Relaxed structures from a DFT study of the reaction O-Hf(NEtMe)3* + H2O + H2O → O-Hf(NEtMe)2(OH)* + HNEtMe + H2O (co-reactant's ligand exchange; following O-H* + Hf(NEtMe)4 → O-Hf(NEtMe)3* + HNEtMe; the grafted Hf is bonded to one O and one OH of the surface) on α-cristobalite SiO2(101) with 4.9 single silanols per nm²

They can include metastable forms and reference structures, such as a clean host or a free molecule. Learned potentials proposed many of the starting structures, and made any amorphous part.

A slab (C6H32HfN2O65Si32), relaxed in r2SCAN+rVV10 with the first 40 atoms held:
138
Lattice="12.8567 0 0 -2.0524 12.6918 0 0 0 27.5" pbc="T T F"
H 7.08 2.814 6
H 3.353 5.987 6
H -0.375 9.16 6
H 8.755 12.333 6
H 1.73 0.184 6.474
H 10.859 3.357 6.474
H 7.132 6.53 6.474
H 3.405 9.703 6.474
O 5.86 1.102 7.332
O 2.133 4.275 7.332
O 11.262 7.448 7.332
O 7.535 10.621 7.332
Si 6.589 2.542 7.355
Si 2.862 5.715 7.355
Si -0.866 8.888 7.355
Si 8.264 12.061 7.355
Si 2.254 0.295 7.843
O 9.267 0.518 7.773
Si 11.383 3.467 7.843
O 5.539 3.691 7.773
Si 7.656 6.64 7.843
O 1.812 6.864 7.773
Si 3.929 9.813 7.843
O 10.941 10.037 7.773
O 0 2.816 7.898
O 9.129 5.989 7.898
O 5.402 9.162 7.898
O 1.675 12.335 7.898
Si 5.232 0.017 8.345
O 2.383 1.84 8.29
Si 1.505 3.19 8.345
O 11.512 5.013 8.29
Si 10.634 6.363 8.345
O 7.785 8.186 8.29
Si 6.907 9.536 8.345
O 4.058 11.358 8.29
O 7.806 2.577 8.414
O 4.078 5.75 8.414
O 0.351 8.923 8.414
O 9.481 12.096 8.414
Si 1.65 8.062 8.849
Si 9.107 1.72 8.852
O 10.407 2.677 8.864
Si 5.379 4.893 8.851
O 6.68 5.85 8.862
O 2.95 9.021 8.863
Si 10.78 11.237 8.853
O -0.775 12.194 8.863
O 5.216 0.667 9.823
O 1.52 3.835 9.82
O 10.66 7.012 9.82
O 6.914 10.189 9.823
O 5.206 4.315 10.35
O 1.47 7.435 10.326
O 10.585 10.662 10.349
O 8.936 1.145 10.357
O 9.207 5.353 11.235
O 5.455 8.541 11.241
Si 4.555 0.461 11.282
O 0.092 2.173 11.263
Si 0.859 3.601 11.268
Si 9.989 6.772 11.261
Si 6.255 9.946 11.271
O 1.721 11.74 11.292
O -0.174 4.802 11.593
O 8.965 7.975 11.592
O 5.242 11.152 11.641
O 3.568 1.682 11.65
Si 9.423 1.37 11.887
Si 5.686 4.55 11.879
Si 1.946 7.684 11.853
Si 11.084 10.858 11.881
O 7.152 3.93 12.144
O 3.415 7.074 12.133
O 2.073 9.258 12.147
O -0.31 10.229 12.103
O 10.888 0.756 12.156
O 5.82 6.122 12.222
O 9.533 2.936 12.255
O -1.652 12.424 12.259
O 5.767 0.502 12.364
Si 12.443 1.118 12.393
O 2.016 3.658 12.391
Si 8.699 4.312 12.374
O 11.145 6.795 12.392
Si 4.957 7.478 12.366
O 7.422 9.963 12.391
Si 1.239 10.626 12.382
Si -0.386 5.932 12.737
Si 8.744 9.097 12.741
Si 5.017 12.325 12.725
O 8.36 0.595 12.839
Si 3.343 2.82 12.797
O 4.631 3.804 12.844
O 0.888 6.924 12.818
O 10.019 10.084 12.829
O 8.932 4.991 13.839
O 5.183 8.143 13.838
O 1.534 11.166 13.849
O -0.181 1.78 13.864
H 0.728 1.765 14.197
O 3.005 2.199 14.242
H 9.842 4.959 14.167
O -0.733 5.225 14.164
H 6.095 8.125 14.16
O 8.386 8.375 14.158
O 4.643 11.681 14.197
H 8.771 7.508 14.324
H -0.296 4.391 14.365
H 5.017 10.826 14.445
H 3.729 1.78 14.781
H 2.584 8.559 14.758
H -1.103 10.61 15.089
H 2.001 0.179 15.334
H 5.75 1.288 15.256
H 10.562 11.889 15.375
O 4.915 0.918 15.549
Hf 2.456 11.642 15.532
C 2.319 8.403 15.807
C -1.464 11.336 15.821
H 2.15 7.335 15.948
H 1.374 8.918 16.008
C -0.341 12.289 16.218
H 4.358 8.362 16.48
N 3.644 10.334 16.539
C 3.431 8.908 16.708
H 11.004 10.789 16.681
N 0.848 11.622 16.742
H 1.343 0.33 16.953
H 5.724 10.336 16.975
H 4.916 11.9 17.153
C 4.787 10.821 17.289
H 3.192 8.686 17.762
H -0.093 10.182 17.992
C 0.64 10.999 18.03
H 1.579 10.584 18.399
H 4.675 10.638 18.367
H 0.278 11.728 18.77

A slab (C6H32HfN2O65Si32), relaxed in r2SCAN+rVV10 with the first 40 atoms held:
138
Lattice="12.8567 0 0 -2.0524 12.6918 0 0 0 27.5" pbc="T T F"
H 7.08 2.814 6
H 3.353 5.987 6
H -0.375 9.16 6
H 8.755 12.333 6
H 1.73 0.184 6.474
H 10.859 3.357 6.474
H 7.132 6.53 6.474
H 3.405 9.703 6.474
O 5.86 1.102 7.332
O 2.133 4.275 7.332
O 11.262 7.448 7.332
O 7.535 10.621 7.332
Si 6.589 2.542 7.355
Si 2.862 5.715 7.355
Si -0.866 8.888 7.355
Si 8.264 12.061 7.355
Si 2.254 0.295 7.843
O 9.267 0.518 7.773
Si 11.383 3.467 7.843
O 5.539 3.691 7.773
Si 7.656 6.64 7.843
O 1.812 6.864 7.773
Si 3.929 9.813 7.843
O 10.941 10.037 7.773
O 0 2.816 7.898
O 9.129 5.989 7.898
O 5.402 9.162 7.898
O 1.675 12.335 7.898
Si 5.232 0.017 8.345
O 2.383 1.84 8.29
Si 1.505 3.19 8.345
O 11.512 5.013 8.29
Si 10.634 6.363 8.345
O 7.785 8.186 8.29
Si 6.907 9.536 8.345
O 4.058 11.358 8.29
O 7.806 2.577 8.414
O 4.078 5.75 8.414
O 0.351 8.923 8.414
O 9.481 12.096 8.414
Si 1.651 8.062 8.849
Si 9.107 1.72 8.852
O 10.407 2.677 8.864
Si 5.379 4.893 8.852
O 6.68 5.85 8.862
O 2.95 9.022 8.863
Si 10.78 11.237 8.854
O -0.775 12.193 8.863
O 5.219 0.669 9.822
O 1.521 3.838 9.819
O 10.66 7.01 9.821
O 6.913 10.189 9.823
O 1.471 7.434 10.325
O 8.938 1.145 10.357
O 5.204 4.316 10.351
O 10.581 10.663 10.35
O 9.197 5.361 11.238
O 5.457 8.543 11.246
Si 4.556 0.463 11.28
O 0.09 2.175 11.256
Si 0.856 3.603 11.264
Si 9.987 6.775 11.262
Si 6.256 9.948 11.272
O 1.723 11.741 11.287
O 3.567 1.684 11.644
O -0.177 4.804 11.589
O 8.971 7.984 11.592
O 5.243 11.155 11.642
Si 9.424 1.373 11.887
Si 5.681 4.55 11.881
Si 1.945 7.685 11.853
Si 11.084 10.863 11.88
O 7.148 3.93 12.148
O 3.415 7.078 12.138
O 2.071 9.26 12.144
O -0.31 10.232 12.095
O 10.888 0.763 12.163
O 9.531 2.941 12.25
O 5.816 6.122 12.226
O -1.651 12.429 12.256
O 5.766 0.504 12.363
Si 12.445 1.124 12.391
O 2.013 3.66 12.388
Si 8.694 4.315 12.375
O 11.142 6.793 12.395
Si 4.956 7.479 12.37
O 7.425 9.969 12.39
Si 1.238 10.628 12.376
Si -0.387 5.931 12.736
Si 8.748 9.105 12.743
Si 5.017 12.328 12.726
O 8.359 0.599 12.839
Si 3.338 2.818 12.793
O 4.626 3.802 12.846
O 0.886 6.925 12.817
O 10.023 10.092 12.836
O 8.929 4.989 13.842
O 5.184 8.144 13.842
O 1.533 11.17 13.842
O -0.166 1.789 13.858
H 0.747 1.782 14.181
O 2.99 2.188 14.232
H 9.84 4.957 14.168
O -0.729 5.22 14.163
H 6.097 8.129 14.162
O 8.389 8.382 14.159
O 4.642 11.684 14.197
H 8.776 7.516 14.327
H -0.296 4.382 14.357
H 5.018 10.83 14.444
H 2.547 8.574 14.739
H 3.712 1.766 14.772
H 5.74 1.293 15.244
H -0.197 12.606 15.197
O 4.908 0.919 15.544
Hf 2.444 11.644 15.529
C 2.295 8.393 15.787
H 2.14 7.321 15.908
H 1.346 8.894 16.008
H -1.214 11.663 16.27
C -0.353 12.351 16.253
H 4.337 8.352 16.447
N 3.617 10.321 16.534
H 0.467 1.403 16.604
C 3.41 8.893 16.687
N 0.833 11.653 16.739
C 1.358 0.93 17.025
H 2.186 1.64 16.977
H 5.695 10.33 16.979
H 4.876 11.887 17.171
C 4.753 10.806 17.294
H 3.179 8.658 17.739
H -0.228 10.344 18.009
C 0.638 11.024 18.027
H 1.15 0.716 18.074
H 1.521 10.443 18.297
H 4.636 10.611 18.369
H 0.463 11.751 18.83

A slab (C6H32HfN2O65Si32), relaxed in r2SCAN+rVV10 with the first 40 atoms held:
138
Lattice="12.8567 0 0 -2.0524 12.6918 0 0 0 27.5" pbc="T T F"
H 7.08 2.814 6
H 3.353 5.987 6
H -0.375 9.16 6
H 8.755 12.333 6
H 1.73 0.184 6.474
H 10.859 3.357 6.474
H 7.132 6.53 6.474
H 3.405 9.703 6.474
O 5.86 1.102 7.332
O 2.133 4.275 7.332
O 11.262 7.448 7.332
O 7.535 10.621 7.332
Si 6.589 2.542 7.355
Si 2.862 5.715 7.355
Si -0.866 8.888 7.355
Si 8.264 12.061 7.355
Si 2.254 0.295 7.843
O 9.267 0.518 7.773
Si 11.383 3.467 7.843
O 5.539 3.691 7.773
Si 7.656 6.64 7.843
O 1.812 6.864 7.773
Si 3.929 9.813 7.843
O 10.941 10.037 7.773
O 0 2.816 7.898
O 9.129 5.989 7.898
O 5.402 9.162 7.898
O 1.675 12.335 7.898
Si 5.232 0.017 8.345
O 2.383 1.84 8.29
Si 1.505 3.19 8.345
O 11.512 5.013 8.29
Si 10.634 6.363 8.345
O 7.785 8.186 8.29
Si 6.907 9.536 8.345
O 4.058 11.358 8.29
O 7.806 2.577 8.414
O 4.078 5.75 8.414
O 0.351 8.923 8.414
O 9.481 12.096 8.414
Si 1.65 8.062 8.849
Si 9.107 1.72 8.852
O 10.407 2.677 8.864
Si 5.379 4.893 8.852
O 6.68 5.85 8.862
O 2.951 9.021 8.863
Si 10.781 11.237 8.852
O -0.776 12.195 8.863
O 5.214 0.672 9.82
O 1.526 3.837 9.821
O 10.658 7.011 9.821
O 6.912 10.186 9.824
O 1.465 7.444 10.329
O 10.593 10.649 10.345
O 8.935 1.145 10.356
O 5.205 4.319 10.353
O 9.191 5.367 11.241
Si 4.556 0.472 11.278
O 0.071 2.193 11.253
Si 0.855 3.61 11.265
Si 9.983 6.78 11.262
O 5.452 8.546 11.253
Si 6.254 9.95 11.273
O 1.727 11.746 11.301
O 3.562 1.688 11.641
O -0.167 4.821 11.584
O 8.97 7.992 11.592
O 5.241 11.16 11.635
Si 9.42 1.377 11.886
Si 5.677 4.554 11.885
Si 1.941 7.693 11.857
Si 11.085 10.869 11.874
O 3.408 7.078 12.132
O -0.308 10.246 12.12
O 10.883 0.765 12.162
O 9.527 2.945 12.246
O 7.144 3.935 12.154
O 5.81 6.126 12.232
O 2.071 9.266 12.155
O -1.652 12.442 12.216
O 5.772 0.522 12.352
Si 12.439 1.13 12.382
O 2.004 3.65 12.398
Si 8.691 4.319 12.378
O 11.139 6.799 12.395
Si 4.948 7.482 12.376
O 7.421 9.972 12.393
Si 1.242 10.635 12.388
Si -0.389 5.941 12.736
Si 8.747 9.113 12.743
Si 5.015 12.334 12.718
O 8.357 0.604 12.84
Si 3.336 2.815 12.797
O 4.62 3.804 12.847
O 0.881 6.939 12.823
O 10.018 10.107 12.829
O 8.931 4.989 13.845
O 5.155 8.147 13.849
O -0.165 1.776 13.855
O 1.548 11.178 13.858
H 0.745 1.748 14.186
O 3.004 2.172 14.236
H 9.842 4.958 14.168
O -0.734 5.222 14.158
H 6.06 8.139 14.187
O 8.404 8.393 14.164
O 4.626 11.698 14.184
H 8.786 7.524 14.326
H -0.291 4.39 14.356
H 4.906 10.806 14.436
H -0.89 11.973 14.713
H 3.74 1.793 14.783
H 2.447 8.472 14.862
H 5.837 1.327 15.213
H -0.772 10.286 15.212
O 5.009 0.97 15.543
C -1.136 11.271 15.511
Hf 2.463 11.718 15.504
H 10.634 11.219 15.594
C 2.166 8.464 15.918
H 1.269 9.078 16.048
H 1.903 7.44 16.186
N 3.68 10.337 16.425
H 4.184 8.318 16.631
C 3.312 8.976 16.772
C -0.53 11.715 16.826
N 0.911 11.851 16.792
H 5.748 10.148 16.869
H 5.128 11.804 16.876
C 4.875 10.768 17.125
H -0.98 12.677 17.125
H -0.809 10.999 17.617
H 3.042 8.91 17.839
C 1.423 12.262 18.091
H 2.515 12.363 18.08
H 4.755 10.714 18.218
H 3.072 0.546 18.394
H 1.178 11.53 18.874

A slab (C6H32HfN2O65Si32), relaxed in r2SCAN+rVV10 with the first 40 atoms held:
138
Lattice="12.8567 0 0 -2.0524 12.6918 0 0 0 27.5" pbc="T T F"
H 7.08 2.814 6
H 3.353 5.987 6
H -0.375 9.16 6
H 8.755 12.333 6
H 1.73 0.184 6.474
H 10.859 3.357 6.474
H 7.132 6.53 6.474
H 3.405 9.703 6.474
O 5.86 1.102 7.332
O 2.133 4.275 7.332
O 11.262 7.448 7.332
O 7.535 10.621 7.332
Si 6.589 2.542 7.355
Si 2.862 5.715 7.355
Si -0.866 8.888 7.355
Si 8.264 12.061 7.355
Si 2.254 0.294 7.843
O 9.266 0.518 7.774
Si 11.383 3.467 7.843
O 5.539 3.691 7.774
Si 7.656 6.64 7.843
O 1.812 6.864 7.774
Si 3.929 9.813 7.843
O 10.942 10.037 7.774
O 0 2.816 7.898
O 9.129 5.989 7.898
O 5.402 9.162 7.898
O 1.675 12.335 7.898
Si 5.232 0.017 8.345
O 2.383 1.84 8.29
Si 1.505 3.19 8.345
O 11.512 5.013 8.29
Si 10.634 6.363 8.345
O 7.785 8.186 8.29
Si 6.907 9.536 8.345
O 4.058 11.358 8.29
O 7.806 2.577 8.414
O 4.078 5.75 8.414
O 0.351 8.923 8.414
O 9.48 12.096 8.414
Si 1.65 8.062 8.849
Si 9.108 1.719 8.853
O 10.407 2.677 8.865
Si 5.379 4.893 8.852
O 6.679 5.85 8.862
O 2.95 9.021 8.863
Si 10.78 11.238 8.853
O -0.776 12.194 8.863
O 5.217 0.668 9.823
O 1.52 3.837 9.82
O 10.656 7.012 9.821
O 6.915 10.19 9.822
O 1.471 7.436 10.326
O 10.584 10.662 10.348
O 8.938 1.142 10.356
O 5.206 4.317 10.352
O 9.196 5.363 11.241
O 5.449 8.548 11.24
Si 4.553 0.468 11.281
O 0.084 2.182 11.263
Si 0.855 3.608 11.267
Si 9.983 6.779 11.262
Si 6.251 9.951 11.268
O 1.714 11.749 11.295
O 3.57 1.693 11.644
O -0.174 4.813 11.59
O 8.965 7.987 11.592
O 5.24 11.161 11.634
Si 9.422 1.373 11.886
Si 5.682 4.556 11.882
Si 1.943 7.691 11.854
Si 11.082 10.865 11.879
O 3.412 7.082 12.142
O 2.07 9.266 12.14
O -0.313 10.233 12.106
O 10.886 0.763 12.166
O 9.529 2.941 12.244
O 7.147 3.935 12.154
O 5.816 6.129 12.221
O -1.652 12.432 12.249
O 5.763 0.506 12.365
Si 12.442 1.125 12.394
O 2.01 3.661 12.393
Si 8.695 4.316 12.378
O 11.14 6.8 12.394
Si 4.954 7.485 12.367
O 7.416 9.969 12.391
Si 1.235 10.632 12.382
Si -0.389 5.94 12.736
Si 8.741 9.109 12.742
Si 5.015 12.33 12.722
O 8.356 0.602 12.839
Si 3.34 2.825 12.794
O 4.624 3.813 12.847
O 0.883 6.935 12.819
O 10.015 10.097 12.829
O 8.935 4.981 13.847
O 5.185 8.153 13.838
O -0.171 1.779 13.866
O 1.531 11.167 13.851
H 0.743 1.778 14.185
O 3.001 2.195 14.236
H 9.848 4.953 14.167
O -0.735 5.231 14.163
H 6.098 8.133 14.159
O 8.382 8.393 14.162
O 4.644 11.677 14.191
H -0.287 4.405 14.372
H 8.801 7.548 14.357
H 5.011 10.815 14.426
H 2.552 8.552 14.745
H 3.723 1.771 14.774
H -1.08 10.594 15.087
H 5.748 1.29 15.268
H 2.003 0.167 15.36
H 10.574 11.859 15.385
O 4.912 0.908 15.548
Hf 2.462 11.631 15.532
C 2.302 8.384 15.795
C -1.449 11.308 15.827
H 2.138 7.314 15.927
H 1.36 8.896 16.015
C -0.334 12.264 16.237
H 4.347 8.328 16.446
N 3.651 10.305 16.518
C 3.426 8.881 16.686
H 11.021 10.748 16.679
N 0.861 11.6 16.75
H 5.738 10.283 16.915
H 1.345 0.293 16.981
H 4.949 11.854 17.121
C 4.811 10.775 17.25
H 3.197 8.659 17.741
H -0.07 10.168 18.017
C 0.668 10.981 18.042
H 4.717 10.585 18.329
H 1.61 10.56 18.397
H 0.322 11.713 18.786

A slab (C6H32HfN2O65Si32), relaxed in r2SCAN+rVV10 with the first 40 atoms held:
138
Lattice="12.8567 0 0 -2.0524 12.6918 0 0 0 27.5" pbc="T T F"
H 7.08 2.814 6
H 3.353 5.987 6
H -0.375 9.16 6
H 8.755 12.333 6
H 1.73 0.184 6.474
H 10.859 3.357 6.474
H 7.132 6.53 6.474
H 3.405 9.703 6.474
O 5.86 1.102 7.332
O 2.133 4.275 7.332
O 11.262 7.448 7.332
O 7.535 10.621 7.332
Si 6.589 2.542 7.355
Si 2.862 5.715 7.355
Si -0.866 8.888 7.355
Si 8.264 12.061 7.355
Si 2.254 0.294 7.843
O 9.266 0.518 7.774
Si 11.383 3.467 7.843
O 5.539 3.691 7.774
Si 7.656 6.64 7.843
O 1.812 6.864 7.774
Si 3.929 9.813 7.843
O 10.942 10.037 7.774
O 0 2.816 7.898
O 9.129 5.989 7.898
O 5.402 9.162 7.898
O 1.675 12.335 7.898
Si 5.232 0.017 8.345
O 2.383 1.84 8.29
Si 1.505 3.19 8.345
O 11.512 5.013 8.29
Si 10.634 6.363 8.345
O 7.785 8.186 8.29
Si 6.907 9.536 8.345
O 4.058 11.358 8.29
O 7.806 2.577 8.414
O 4.078 5.75 8.414
O 0.351 8.923 8.414
O 9.48 12.096 8.414
Si 1.65 8.062 8.849
Si 9.107 1.719 8.853
O 10.407 2.676 8.864
Si 5.379 4.893 8.852
O 6.68 5.85 8.863
O 2.952 9.021 8.864
Si 10.781 11.237 8.854
O -0.776 12.195 8.863
O 5.221 0.693 9.808
O 1.525 3.825 9.827
O 10.658 7.001 9.825
O 6.905 10.185 9.826
O 1.465 7.446 10.33
O 10.594 10.655 10.349
O 8.934 1.143 10.356
O 5.201 4.323 10.353
O 9.192 5.35 11.246
O 1.723 11.726 11.212
Si 4.544 0.456 11.251
O 0.063 2.177 11.258
Si 0.855 3.591 11.271
Si 9.985 6.762 11.266
O 5.474 8.522 11.258
Si 6.261 9.934 11.28
O 3.55 1.663 11.639
O -0.162 4.807 11.592
O 8.972 7.975 11.595
O 5.234 11.124 11.666
Si 9.411 1.363 11.891
Si 5.668 4.543 11.888
Si 1.94 7.695 11.858
Si 11.091 10.862 11.88
O 3.407 7.079 12.134
O -0.296 10.251 12.119
O 10.874 0.754 12.17
O 7.135 3.921 12.153
O 2.074 9.268 12.158
O -1.66 12.43 12.247
O 5.752 0.485 12.332
O 9.515 2.929 12.262
O 5.801 6.109 12.258
Si 12.431 1.12 12.393
O 1.999 3.619 12.411
Si 8.681 4.306 12.383
O 11.14 6.78 12.4
Si 4.948 7.473 12.384
O 7.438 9.965 12.39
Si 1.259 10.652 12.351
Si -0.382 5.929 12.741
Si 8.757 9.097 12.745
Si 4.999 12.316 12.726
O 8.344 0.582 12.833
Si 3.334 2.785 12.804
O 4.608 3.787 12.839
O 0.881 6.936 12.821
O 10.035 10.083 12.835
O 1.606 11.273 13.775
O -0.175 1.772 13.864
O 8.912 4.981 13.85
O 5.15 8.146 13.856
H 0.735 1.731 14.195
H 6.164 1.899 14.186
O 3.025 2.134 14.242
H 9.82 4.943 14.181
O -0.716 5.214 14.167
H 6.057 8.142 14.191
O 8.405 8.378 14.164
O 4.585 11.712 14.203
H 8.776 7.503 14.321
H -0.282 4.376 14.355
H 4.87 10.825 14.463
H 2.399 8.607 14.827
H 3.745 1.779 14.854
C 6.124 1.963 15.272
H 5.949 3.018 15.516
Hf 2.428 11.837 15.481
H 7.111 1.688 15.669
N 5.067 1.114 15.808
C 2.06 8.56 15.864
H 1.143 9.15 15.958
H 1.805 7.523 16.086
H -0.131 11.63 16.252
N 3.509 10.442 16.505
O 0.75 11.934 16.465
H 4.034 8.427 16.69
C 3.145 9.068 16.797
H 4.161 3.42 16.995
H 5.557 10.264 17.034
H 4.925 11.916 17.026
H 2.873 2.216 17.146
C 4.856 1.383 17.246
C 4.67 10.876 17.26
C 3.861 2.503 17.507
H 4.49 0.475 17.749
H 5.826 1.609 17.709
H 2.816 8.973 17.845
H 4.503 10.815 18.346
H 3.788 2.719 18.575
